Relaxed structures from a DFT study of As on Ga's site at the Ga core of the 30° Shockley partial in GaAs (F-43m)

They can include metastable forms and reference structures, such as a clean host or a free molecule. Learned potentials proposed many of the starting structures, and made any amorphous part.

The host alone in the dipole's cell (288 As and 288 Ga atoms), relaxed in r2SCAN:
576
Lattice="21.4436 -19.6645 0.9696 20.3312 19.6645 -0.8532 0 0 16.0337" pbc="T T T"
As 12.494 9.408 -0.361
Ga 28.723 10.223 -0.286
As 17.196 6.133 -0.184
As 24.151 6.121 -0.152
Ga 19.517 6.941 -0.151
Ga 26.458 6.935 -0.205
As 19.489 9.395 -0.164
As 26.426 9.387 -0.209
Ga 14.83 10.216 -0.233
Ga 21.806 10.207 -0.158
As 14.856 12.676 -0.206
Ga 24.115 13.477 -0.15
As 21.913 2.85 -0.072
Ga 17.262 3.682 -0.118
Ga 24.218 3.669 -0.098
As 21.806 12.662 -0.122
Ga 17.188 13.488 -0.132
As 24.138 15.932 -0.075
Ga 22.026 0.398 0.045
As 17.252 15.944 -0.046
Ga 19.583 16.778 -0.019
As 12.97 -0.456 0.141
Ga 15.215 0.414 0.053
Ga 26.861 -2.858 0.236
Ga 12.988 -2.918 0.288
As 29.294 -6.936 0.401
As 31.643 -3.586 0.394
Ga 10.73 -6.306 0.47
Ga 31.623 -6.067 0.495
As 10.758 -3.897 0.476
As 8.392 -7.008 0.596
Ga 6.101 -2.901 0.72
Ga 34 -2.807 0.861
As 6.14 -0.426 0.86
Ga 3.902 0.443 0.967
As 41.225 -0.423 1.099
Ga 38.935 0.412 1.16
As 4.219 2.886 1.204
As 34.162 -0.365 1.278
Ga 6.581 3.688 1.267
As 6.636 6.145 1.369
Ga 34.489 3.747 1.505
As 34.526 6.189 1.536
Ga 8.981 6.931 1.557
Ga 11.328 10.255 1.617
As 11.427 2.81 1.682
As 32.19 2.994 1.674
As 13.689 6.132 1.721
Ga 29.909 6.994 1.672
As 29.891 9.434 1.694
As 9.583 -0.622 1.765
Ga 13.743 3.676 1.797
Ga 27.679 3.677 1.849
As 27.622 6.133 1.79
Ga 16.018 6.946 1.805
As 16.001 9.402 1.785
As 22.962 9.388 1.842
Ga 18.327 10.213 1.838
Ga 25.271 10.201 1.804
As 25.263 12.652 1.835
As 18.433 2.857 1.91
As 25.382 2.854 1.91
Ga 20.746 3.67 1.92
As 20.68 6.123 1.861
Ga 22.993 6.935 1.853
As 18.34 12.67 1.875
Ga 20.66 13.487 1.893
As 23.219 -0.42 2.048
As 30.043 -0.409 1.954
Ga 25.52 0.402 2.009
As 20.71 15.943 1.977
Ga 23.026 16.775 1.958
As 16.278 -0.415 2.113
Ga 11.766 0.397 2.075
Ga 18.576 0.408 2.069
As 18.73 -16.789 2.208
Ga 21.041 -15.957 2.176
As 21.043 -3.685 2.19
Ga 16.409 -2.868 2.217
Ga 23.356 -2.871 2.192
As 21.106 -13.502 2.251
Ga 16.498 -12.669 2.312
Ga 23.426 -12.684 2.261
As 16.502 -10.219 2.335
As 23.449 -10.227 2.289
Ga 18.811 -9.405 2.291
Ga 25.774 -9.414 2.332
As 18.789 -6.953 2.274
As 25.767 -6.957 2.306
Ga 21.101 -6.138 2.257
As 14.117 -3.704 2.307
As 28.052 -3.679 2.284
Ga 30.373 -2.821 2.32
Ga 14.156 -6.158 2.352
Ga 28.093 -6.135 2.378
Ga 9.557 -3.01 2.408
Ga 32.17 0.654 2.377
As 30.449 -10.257 2.484
Ga 11.876 -9.442 2.467
As 11.862 -6.999 2.496
As 32.794 -6.933 2.535
Ga 7.234 -6.201 2.615
As 7.251 -3.757 2.67
Ga 7.495 0.415 2.747
Ga 35.136 -6.149 2.757
As 35.191 -3.692 2.842
Ga 37.547 -2.889 2.937
As 2.833 -0.425 2.976
Ga 0.549 0.421 3.036
As 37.79 -0.436 3.146
Ga 35.507 0.366 3.243
As 7.796 2.828 3.259
As 35.616 2.856 3.46
Ga 10.17 3.588 3.608
As 10.164 6.073 3.594
Ga 33.379 6.988 3.561
As 12.495 9.407 3.649
Ga 31.084 3.846 3.689
As 31.05 6.261 3.68
Ga 12.493 6.932 3.699
Ga 28.737 10.223 3.719
As 14.927 2.855 3.845
As 28.841 2.86 3.841
As 17.19 6.126 3.826
Ga 26.465 6.947 3.8
As 19.49 9.394 3.844
As 26.432 9.398 3.798
Ga 14.827 10.221 3.776
As 14.847 12.683 3.806
As 21.917 2.853 3.933
Ga 17.254 3.672 3.894
Ga 24.22 3.67 3.908
As 24.159 6.124 3.854
Ga 19.513 6.939 3.858
Ga 21.808 10.21 3.851
As 21.817 12.667 3.884
Ga 17.179 13.489 3.882
Ga 24.131 13.487 3.857
As 24.182 15.946 3.93
Ga 22.062 0.402 4.042
Ga 28.914 0.38 3.979
As 17.234 15.944 3.974
Ga 19.562 16.775 3.995
As 19.767 -0.418 4.064
As 26.628 -0.423 4.057
Ga 15.057 0.41 4.087
As 22.184 -16.782 4.173
Ga 17.577 -15.964 4.231
Ga 24.512 -15.952 4.185
As 17.578 -3.69 4.217
As 24.531 -3.692 4.22
Ga 19.879 -2.869 4.185
As 12.733 -0.435 4.198
As 17.639 -13.505 4.298
As 24.584 -13.497 4.269
Ga 19.949 -12.683 4.264
Ga 26.916 -12.684 4.332
As 19.965 -10.227 4.292
Ga 22.281 -9.41 4.29
As 15.328 -6.964 4.341
As 22.265 -6.956 4.271
Ga 17.631 -6.142 4.28
Ga 24.586 -6.145 4.295
Ga 12.941 -2.884 4.3
Ga 26.849 -2.867 4.253
As 13.049 -10.241 4.438
As 26.95 -10.223 4.351
Ga 15.349 -9.412 4.351
As 29.298 -6.933 4.408
As 31.66 -3.583 4.399
Ga 29.285 -9.406 4.46
Ga 10.671 -6.142 4.487
Ga 31.629 -6.066 4.5
As 10.637 -3.662 4.5
As 8.384 -6.993 4.604
Ga 6.17 -2.902 4.722
As 6.416 -0.438 4.817
Ga 34.041 -2.845 4.853
Ga 4.09 0.417 4.938
Ga 32.256 0.649 4.861
As 41.153 -0.424 5.129
Ga 38.865 0.415 5.202
As 4.249 2.874 5.202
As 34.38 -0.432 5.274
Ga 6.596 3.678 5.261
As 6.647 6.139 5.365
Ga 34.511 3.752 5.484
As 34.535 6.193 5.544
As 32.228 2.974 5.638
Ga 8.987 6.931 5.558
Ga 11.328 10.257 5.625
As 11.385 2.787 5.714
As 13.677 6.114 5.734
Ga 29.903 7.004 5.71
As 29.889 9.441 5.714
Ga 13.723 3.651 5.815
Ga 27.67 3.682 5.828
As 27.617 6.138 5.798
Ga 16.01 6.937 5.814
As 15.998 9.395 5.79
Ga 18.326 10.208 5.845
Ga 25.27 10.196 5.814
As 25.258 12.646 5.849
As 30.243 -0.351 5.948
As 18.439 2.857 5.916
As 25.375 2.855 5.919
Ga 20.75 3.67 5.927
As 20.682 6.123 5.868
Ga 22.994 6.934 5.858
As 22.96 9.386 5.85
As 18.343 12.664 5.879
Ga 20.663 13.486 5.896
Ga 18.594 0.408 6.041
Ga 25.483 0.401 6.047
As 20.718 15.943 5.974
Ga 23.033 16.781 5.951
As 16.303 -0.421 6.06
As 23.193 -0.423 6.075
As 18.715 -16.786 6.221
Ga 21.031 -15.955 6.188
As 21.04 -3.687 6.205
Ga 16.411 -2.873 6.21
Ga 23.351 -2.873 6.204
As 21.101 -13.5 6.261
Ga 16.504 -12.666 6.318
Ga 23.421 -12.676 6.271
As 16.503 -10.217 6.348
As 23.45 -10.22 6.298
Ga 18.812 -9.404 6.302
Ga 25.776 -9.406 6.343
As 18.787 -6.952 6.288
As 25.775 -6.948 6.314
Ga 14.161 -6.162 6.346
Ga 21.099 -6.139 6.269
As 14.119 -3.709 6.285
As 28.075 -3.659 6.289
Ga 30.401 -2.784 6.318
Ga 11.626 0.385 6.271
Ga 11.876 -9.445 6.441
As 11.865 -7.003 6.437
Ga 28.104 -6.121 6.384
As 30.451 -10.257 6.49
As 32.79 -6.932 6.546
Ga 7.228 -6.214 6.634
Ga 9.523 -3.008 6.625
As 7.226 -3.773 6.716
Ga 35.13 -6.146 6.777
As 35.175 -3.688 6.879
As 2.872 -0.416 6.914
Ga 7.351 0.435 6.947
Ga 37.526 -2.877 6.958
Ga 0.581 0.421 6.992
As 37.706 -0.418 7.202
As 9.517 -0.614 7.255
Ga 35.411 0.444 7.334
As 7.758 2.855 7.288
As 35.6 2.902 7.481
Ga 10.148 3.605 7.631
As 10.155 6.084 7.605
Ga 33.371 6.993 7.567
Ga 31.085 3.728 7.675
As 31.07 6.18 7.678
Ga 12.489 6.935 7.708
As 12.495 9.408 7.656
Ga 28.723 10.223 7.73
As 28.813 2.884 7.839
As 17.196 6.133 7.833
Ga 26.457 6.935 7.811
As 26.426 9.387 7.807
Ga 14.83 10.216 7.784
As 14.856 12.676 7.811
Ga 29 0.44 7.912
As 14.948 2.853 7.852
As 21.913 2.851 7.945
Ga 17.262 3.682 7.899
Ga 24.218 3.669 7.919
As 24.151 6.121 7.865
Ga 19.517 6.941 7.866
As 19.489 9.395 7.853
Ga 21.806 10.207 7.859
As 21.806 12.662 7.895
Ga 17.188 13.488 7.885
Ga 24.115 13.477 7.867
As 24.138 15.932 7.942
As 26.7 -0.41 8.033
As 17.252 15.944 7.97
Ga 19.583 16.778 7.997
As 19.724 -0.416 8.082
Ga 15.215 0.414 8.07
Ga 22.026 0.399 8.062
As 22.192 -16.783 8.172
Ga 17.578 -15.958 8.247
Ga 24.521 -15.954 8.182
As 17.561 -3.685 8.228
As 24.541 -3.684 8.226
Ga 19.866 -2.867 8.195
As 12.969 -0.456 8.158
As 17.638 -13.501 8.31
As 24.587 -13.499 8.268
Ga 19.949 -12.682 8.275
Ga 26.921 -12.694 8.334
As 19.969 -10.226 8.301
Ga 22.284 -9.408 8.299
As 22.272 -6.953 8.279
Ga 17.619 -6.139 8.29
Ga 24.592 -6.139 8.302
Ga 12.988 -2.918 8.304
Ga 26.861 -2.858 8.253
As 13.028 -10.221 8.447
As 26.951 -10.23 8.357
Ga 15.337 -9.412 8.36
As 15.312 -6.959 8.352
As 29.294 -6.936 8.418
As 31.643 -3.585 8.411
Ga 29.284 -9.409 8.467
Ga 10.73 -6.306 8.487
Ga 31.623 -6.067 8.512
As 10.758 -3.896 8.493
As 8.392 -7.008 8.613
Ga 6.1 -2.901 8.737
Ga 34 -2.807 8.878
As 6.141 -0.426 8.876
Ga 3.903 0.443 8.984
As 41.225 -0.423 9.116
Ga 38.935 0.412 9.177
As 4.22 2.886 9.221
As 34.163 -0.365 9.295
Ga 6.581 3.688 9.284
As 6.636 6.146 9.386
Ga 34.489 3.747 9.522
As 34.526 6.189 9.552
Ga 8.982 6.932 9.573
Ga 11.328 10.256 9.634
As 11.427 2.81 9.7
As 32.189 2.995 9.691
As 13.689 6.132 9.738
Ga 29.908 6.995 9.689
As 29.891 9.435 9.711
As 9.583 -0.621 9.781
Ga 13.743 3.676 9.814
As 27.622 6.134 9.807
Ga 16.018 6.946 9.822
As 16.001 9.402 9.801
Ga 25.271 10.201 9.821
As 18.433 2.857 9.927
As 25.382 2.855 9.927
Ga 20.746 3.67 9.937
Ga 27.679 3.677 9.866
As 20.68 6.123 9.878
Ga 22.993 6.935 9.869
As 22.962 9.388 9.859
Ga 18.327 10.213 9.855
As 18.34 12.669 9.891
As 25.263 12.653 9.852
Ga 20.66 13.487 9.91
As 30.043 -0.408 9.971
Ga 25.52 0.402 10.025
As 20.71 15.943 9.994
Ga 23.026 16.775 9.975
As 16.277 -0.415 10.13
As 23.219 -0.42 10.064
Ga 11.766 0.396 10.092
Ga 18.576 0.408 10.086
As 18.73 -16.789 10.225
Ga 21.041 -15.957 10.192
As 21.043 -3.686 10.207
Ga 16.409 -2.868 10.233
Ga 23.355 -2.871 10.208
As 21.106 -13.502 10.268
Ga 16.498 -12.669 10.329
Ga 23.426 -12.684 10.278
As 23.449 -10.227 10.306
Ga 18.81 -9.405 10.307
Ga 25.774 -9.414 10.349
As 18.789 -6.953 10.291
As 25.767 -6.957 10.323
Ga 21.101 -6.138 10.274
As 14.116 -3.704 10.324
As 28.052 -3.679 10.301
Ga 30.373 -2.821 10.337
As 16.502 -10.219 10.352
Ga 14.156 -6.158 10.369
Ga 28.093 -6.134 10.395
Ga 9.557 -3.01 10.425
Ga 32.17 0.655 10.393
As 30.449 -10.257 10.501
Ga 11.876 -9.441 10.484
As 11.862 -6.998 10.513
As 32.794 -6.933 10.552
Ga 7.234 -6.201 10.632
As 7.251 -3.756 10.687
Ga 35.136 -6.149 10.774
Ga 7.494 0.415 10.763
As 35.191 -3.691 10.86
Ga 37.547 -2.889 10.954
As 2.833 -0.424 10.993
Ga 0.549 0.421 11.053
As 37.791 -0.436 11.163
Ga 35.507 0.366 11.26
As 7.796 2.829 11.277
As 35.616 2.856 11.476
Ga 10.17 3.588 11.625
As 10.164 6.073 11.611
Ga 33.379 6.989 11.577
Ga 31.083 3.847 11.706
As 31.05 6.262 11.696
Ga 12.493 6.932 11.716
As 12.495 9.407 11.666
Ga 28.737 10.223 11.735
As 17.19 6.126 11.843
Ga 26.465 6.947 11.817
As 26.432 9.398 11.814
Ga 14.827 10.221 11.793
As 14.847 12.683 11.823
As 14.927 2.854 11.862
As 28.841 2.86 11.858
Ga 17.254 3.672 11.911
Ga 24.22 3.67 11.925
As 24.159 6.124 11.871
Ga 19.513 6.938 11.875
As 19.49 9.393 11.861
Ga 21.808 10.21 11.867
As 21.817 12.667 11.901
Ga 17.18 13.489 11.898
Ga 24.131 13.487 11.874
As 24.182 15.946 11.947
Ga 28.913 0.38 11.996
As 21.918 2.853 11.95
As 17.234 15.944 11.991
Ga 19.562 16.775 12.012
As 19.767 -0.418 12.08
As 26.627 -0.423 12.074
Ga 15.057 0.41 12.104
Ga 22.061 0.402 12.059
As 22.184 -16.782 12.19
Ga 17.577 -15.964 12.247
Ga 24.512 -15.952 12.202
As 17.577 -3.69 12.234
As 24.53 -3.692 12.236
Ga 19.879 -2.869 12.202
As 12.732 -0.435 12.215
As 17.639 -13.505 12.315
As 24.584 -13.497 12.286
Ga 19.949 -12.683 12.281
Ga 26.916 -12.684 12.349
As 19.965 -10.227 12.309
Ga 22.281 -9.411 12.306
As 22.265 -6.956 12.288
Ga 17.631 -6.142 12.296
Ga 24.586 -6.145 12.312
Ga 12.94 -2.884 12.316
Ga 26.848 -2.866 12.27
As 26.95 -10.223 12.368
Ga 15.349 -9.412 12.368
As 15.327 -6.964 12.357
As 29.298 -6.933 12.425
As 31.66 -3.583 12.416
As 13.049 -10.241 12.455
Ga 29.285 -9.406 12.477
Ga 10.671 -6.142 12.504
Ga 31.629 -6.066 12.517
As 10.637 -3.662 12.517
As 8.384 -6.993 12.621
Ga 6.17 -2.902 12.739
As 6.416 -0.438 12.834
Ga 34.04 -2.845 12.87
Ga 32.256 0.649 12.877
Ga 4.09 0.417 12.955
As 41.153 -0.424 13.146
Ga 38.865 0.415 13.219
As 4.249 2.874 13.219
As 34.38 -0.431 13.291
Ga 6.596 3.678 13.278
As 6.647 6.14 13.382
Ga 34.51 3.752 13.501
As 34.535 6.193 13.561
Ga 8.987 6.932 13.575
Ga 11.328 10.257 13.642
As 11.385 2.787 13.731
As 32.228 2.974 13.654
Ga 29.903 7.004 13.727
As 29.889 9.441 13.731
Ga 13.723 3.651 13.832
Ga 27.67 3.682 13.845
As 13.677 6.114 13.751
As 27.617 6.138 13.815
Ga 16.01 6.936 13.83
As 15.998 9.395 13.807
Ga 25.27 10.196 13.83
As 18.439 2.857 13.933
As 25.375 2.855 13.936
Ga 20.75 3.67 13.944
As 20.682 6.123 13.885
Ga 22.994 6.934 13.874
As 22.961 9.386 13.867
Ga 18.325 10.208 13.862
As 25.258 12.646 13.866
As 18.343 12.664 13.895
Ga 20.663 13.486 13.913
As 30.243 -0.352 13.964
As 20.718 15.943 13.991
Ga 23.033 16.781 13.968
As 16.303 -0.421 14.077
As 23.192 -0.423 14.092
Ga 18.594 0.408 14.058
Ga 25.483 0.401 14.064
As 18.715 -16.786 14.238
Ga 21.031 -15.955 14.204
As 21.039 -3.687 14.222
Ga 16.411 -2.873 14.227
Ga 23.351 -2.873 14.221
As 21.101 -13.5 14.278
Ga 16.504 -12.666 14.335
Ga 23.421 -12.676 14.288
As 23.45 -10.22 14.314
Ga 18.811 -9.405 14.319
As 18.787 -6.952 14.305
As 25.775 -6.948 14.331
Ga 21.099 -6.139 14.286
As 14.119 -3.709 14.302
As 28.075 -3.659 14.305
Ga 30.402 -2.784 14.336
Ga 11.625 0.385 14.289
As 16.503 -10.217 14.365
Ga 25.776 -9.406 14.36
Ga 14.161 -6.162 14.363
Ga 28.104 -6.121 14.401
As 30.451 -10.257 14.507
Ga 11.876 -9.445 14.458
As 11.865 -7.003 14.454
As 32.79 -6.932 14.563
Ga 9.524 -3.008 14.642
Ga 7.228 -6.214 14.651
As 7.226 -3.774 14.732
Ga 35.13 -6.147 14.794
As 35.175 -3.688 14.895
As 2.871 -0.417 14.931
Ga 37.526 -2.878 14.975
Ga 0.581 0.421 15.009
Ga 7.35 0.435 14.964
As 37.706 -0.418 15.219
As 9.516 -0.614 15.272
As 7.758 2.855 15.305
Ga 35.411 0.444 15.351
As 35.6 2.902 15.497
Ga 10.148 3.606 15.647
As 10.155 6.084 15.622
Ga 33.372 6.994 15.584
Ga 31.085 3.727 15.691
As 31.07 6.18 15.694
Ga 12.489 6.935 15.725
Ga 29 0.44 15.929
As 14.948 2.853 15.869
As 28.813 2.884 15.856
As 26.7 -0.41 16.05
As 19.724 -0.416 16.098
As 22.192 -16.783 16.189
Ga 24.521 -15.954 16.199
As 17.561 -3.685 16.245
As 24.541 -3.685 16.243
Ga 19.866 -2.867 16.211
Ga 17.578 -15.958 16.264
As 17.638 -13.501 16.327
As 24.587 -13.499 16.285
Ga 19.949 -12.682 16.292
As 19.969 -10.226 16.318
Ga 22.284 -9.408 16.316
As 22.271 -6.954 16.296
Ga 17.619 -6.139 16.307
Ga 24.592 -6.139 16.319
Ga 26.921 -12.694 16.35
As 26.951 -10.23 16.374
Ga 15.337 -9.412 16.377
As 15.312 -6.959 16.369
As 13.028 -10.221 16.463
Ga 29.284 -9.41 16.484
